Relaxed surfaces of AcIn2Ir2 (P4/nmm)

Miller indices refer to the conventional cell with roughly a = 4.5 Å, c = 10.8 Å. A slab's termination, or an adsorbate's site, needn't be the most stable one. Unless it was free, the lattice is the bulk crystal's, which may come from another functional.

A (112) slab (8 Ac, 16 In and 16 Ir atoms), relaxed in r2SCAN+rVV10 with the first 20 atoms held:
40
Lattice="6.4413 0 0 0 12.6672 0 0 0 25.5206" pbc="T T F"
In 3.221 3.401 10.673
Ir 3.221 9.837 10.733
Ac 0 4.435 11.284
Ir 1.61 1.421 11.374
Ir 4.831 1.421 11.374
In 1.61 7.754 11.374
In 4.831 7.754 11.374
Ac 0 11.073 11.464
Ir 3.221 5.672 12.014
In 3.221 12.107 12.074
In 0 1.763 13.446
Ir 0 8.199 13.507
Ac 3.221 2.797 14.057
In 1.61 6.116 14.147
In 4.831 6.116 14.147
Ir 1.61 12.45 14.147
Ir 4.831 12.45 14.147
Ac 3.221 9.435 14.237
Ir 0 4.034 14.787
In 0 10.469 14.847
In 0 4.941 7.782
Ir 1.958 3.245 8.383
Ir 4.483 3.245 8.383
In 1.556 9.387 8.611
In 4.885 9.387 8.611
Ac 3.221 6.086 8.696
Ir 0 11.55 8.65
Ac 3.221 0.145 8.795
In 0 1.522 9.14
Ir 0 7.22 9.206
Ir 3.221 6.651 16.315
In 3.221 12.349 16.381
Ac 0 1.058 16.725
Ac 0 7.784 16.825
Ir 3.221 2.321 16.871
In 1.664 4.484 16.91
In 4.777 4.484 16.91
Ir 1.263 10.625 17.138
Ir 5.179 10.625 17.138
In 3.221 8.929 17.739

A (100) slab (6 Ac, 12 In and 12 Ir atoms), relaxed in r2SCAN+rVV10 with the first 10 atoms held:
30
Lattice="4.5547 0 0 0 10.9072 0 0 0 27.1867" pbc="T T F"
In 3.416 0 12.455
Ir 1.139 1.468 12.455
In 1.139 4.105 12.455
Ir 3.416 5.454 12.455
Ac 1.139 8.004 12.455
In 1.139 0 14.732
Ac 3.416 2.904 14.732
Ir 1.139 5.454 14.732
In 3.416 6.803 14.732
Ir 3.416 9.44 14.732
In 1.139 4.286 7.454
In 3.416 0.313 7.81
Ac 1.139 7.822 8.067
Ir 1.139 1.72 8.158
Ir 3.416 5.487 8.18
Ac 3.416 3.037 10.003
Ir 3.416 9.518 9.967
Ir 1.139 5.538 10.145
In 1.139 0.025 10.19
In 3.416 6.933 10.316
In 1.139 3.974 16.871
Ir 3.416 5.369 17.042
In 3.416 10.883 16.997
Ir 1.139 1.389 17.22
Ac 1.139 7.87 17.184
Ir 1.139 5.42 19.006
Ir 3.416 9.187 19.028
Ac 3.416 3.085 19.12
In 1.139 10.594 19.377
In 3.416 6.621 19.732

A (101) slab (6 Ac, 12 In and 12 Ir atoms), relaxed in r2SCAN+rVV10 with the first 12 atoms held:
30
Lattice="4.5547 0 0 0 11.82 0 0 0 28.2726" pbc="T T F"
Ac 3.416 6.069 11.967
Ac 1.139 0.485 12.103
Ir 3.416 2.839 13.086
In 1.139 8.749 13.086
In 1.139 4.084 13.605
Ir 3.416 10.103 13.651
Ir 1.139 6.517 14.622
In 3.416 0.716 14.667
Ir 1.139 1.961 15.187
In 3.416 7.871 15.187
Ac 3.416 4.314 16.17
Ac 1.139 10.55 16.306
Ac 1.139 2.682 8.182
In 1.139 10.539 8.901
In 1.139 6.03 9.01
Ir 3.416 4.587 9.205
Ir 3.416 0.005 9.487
In 3.416 2.365 10.546
Ir 1.139 8.228 10.478
Ir 1.139 3.754 10.947
In 3.416 9.564 10.931
Ir 3.416 1.045 17.326
In 1.139 7.055 17.342
In 1.139 2.435 17.727
Ir 3.416 8.392 17.795
Ir 1.139 4.795 18.786
Ir 1.139 0.212 19.068
In 3.416 10.589 19.262
In 3.416 6.081 19.372
Ac 3.416 2.118 20.091

A (110) slab (8 Ac, 16 In and 16 Ir atoms), relaxed in r2SCAN+rVV10 with the first 14 atoms held:
40
Lattice="6.4413 0 0 0 10.9072 0 0 0 28.6826" pbc="T T F"
In 1.61 0 12.731
In 4.831 0 12.731
Ir 1.61 5.454 12.731
Ir 4.831 5.454 12.731
Ir 3.221 1.468 14.341
Ac 0 2.904 14.341
In 3.221 4.105 14.341
In 0 6.803 14.341
Ac 3.221 8.004 14.341
Ir 0 9.44 14.341
In 1.61 0 15.952
In 4.831 0 15.952
Ir 1.61 5.454 15.952
Ir 4.831 5.454 15.952
Ac 0 2.886 8.196
In 3.221 4.733 8.154
Ir 3.221 2.033 8.307
In 1.767 10.88 9.368
In 4.674 10.88 9.368
Ir 1.252 5.463 9.794
Ir 5.189 5.463 9.794
Ir 0 1.232 10.925
In 3.221 6.819 10.939
Ac 3.221 2.87 11.072
Ac 0 8.071 11.133
Ir 3.221 9.447 11.149
In 0 3.799 11.368
In 3.221 7.108 17.314
Ir 0 1.46 17.534
Ac 3.221 2.837 17.55
Ac 0 8.037 17.611
In 0 4.088 17.743
Ir 3.221 9.675 17.758
Ir 1.969 5.445 18.889
Ir 4.473 5.445 18.889
In 1.454 0.027 19.315
In 4.988 0.027 19.315
Ir 0 8.874 20.376
In 0 6.174 20.529
Ac 3.221 8.022 20.487

A (113) slab (20 Ac, 40 In and 40 Ir atoms), relaxed in r2SCAN+rVV10 with the first 40 atoms held:
100
Lattice="12.8826 0 0 3.2206 14.5712 0 0 0 27.854" pbc="T T F"
Ir 6.441 10.331 11.769
Ir 12.883 10.331 11.769
In 4.831 8.165 12.002
In 8.052 8.165 12.002
In 11.272 8.165 12.002
In 14.493 8.165 12.002
Ir 6.441 5.998 12.234
Ir 12.883 5.998 12.234
Ac 3.221 11.406 12.722
Ac 9.662 11.406 12.722
In 3.221 1.889 12.896
In 9.662 1.889 12.896
Ir 4.831 14.382 13.207
Ir 8.052 14.382 13.207
Ir 11.272 14.382 13.207
Ir 14.493 14.382 13.207
In 6.441 12.305 13.518
In 12.883 12.305 13.518
Ac 6.441 2.788 13.693
Ac 12.883 2.788 13.693
Ir 3.221 8.195 14.18
Ir 9.662 8.195 14.18
In 1.61 6.029 14.413
In 4.831 6.029 14.413
In 8.052 6.029 14.413
In 11.272 6.029 14.413
Ir 3.221 3.863 14.645
Ir 9.662 3.863 14.645
Ac 6.441 9.27 15.132
Ac 12.883 9.27 15.132
In 3.221 14.324 15.307
In 9.662 14.324 15.307
Ir 4.831 12.247 15.618
Ir 8.052 12.247 15.618
Ir 11.272 12.247 15.618
Ir 14.493 12.247 15.618
In 3.221 10.169 15.929
In 9.662 10.169 15.929
Ac 3.221 0.652 16.103
Ac 9.662 0.652 16.103
Ac 12.891 1.892 7.948
Ir 6.947 4.551 7.9
In 9.348 5.925 7.913
In 3.131 6.22 7.925
In 3.49 1.721 8.169
In 8.845 2.732 8.354
Ir 1.903 3.959 8.683
Ir 4.601 4.082 8.703
Ir 11.149 4.076 8.661
Ac 12.724 6.744 9.041
Ac 6.35 7.067 9.11
In 11.288 10.076 9.536
In 14.472 10.193 9.543
In 8.114 10.2 9.6
In 4.745 10.326 9.619
Ir 9.648 7.906 9.771
Ir 3.238 8.081 9.786
Ir 9.795 12.2 9.943
Ir 3.08 12.382 9.941
Ir 10.801 2.084 10.412
Ac 12.809 13.438 10.367
Ac 6.286 13.556 10.424
In 6.621 3.914 10.486
Ir 1.89 1.924 10.553
Ir 4.648 2.054 10.626
In 12.926 3.878 10.643
Ir 8.242 1.792 10.755
In 6.334 0.026 10.999
In 12.764 0.241 11.067
Ac 3.293 5.053 11.334
Ac 9.751 5.063 11.395
Ir 12.88 6.372 16.619
In 4.879 3.928 16.691
In 8.002 3.925 16.693
Ir 6.448 6.291 16.789
In 1.59 4.118 16.867
In 11.295 4.115 16.873
Ir 12.883 1.913 16.964
Ir 6.439 1.738 17.056
Ac 3.267 7.132 17.53
Ac 9.615 7.122 17.532
In 6.446 11.948 17.826
In 12.903 11.882 17.82
Ir 10.922 10.104 18.194
Ir 14.865 10.087 18.208
Ir 4.489 10.162 18.179
Ir 8.403 10.155 18.183
Ac 9.698 13.099 18.419
In 12.887 8.321 18.501
Ac 3.222 13.172 18.463
In 6.442 8.419 18.603
Ir 12.987 14.349 18.842
Ir 3.47 4.147 18.889
Ir 9.415 4.133 18.888
Ir 6.311 14.391 18.855
In 1.658 2.041 19.109
In 11.208 2.009 19.1
In 4.794 1.814 19.202
In 8.089 1.805 19.203
Ac 6.439 4.966 19.517
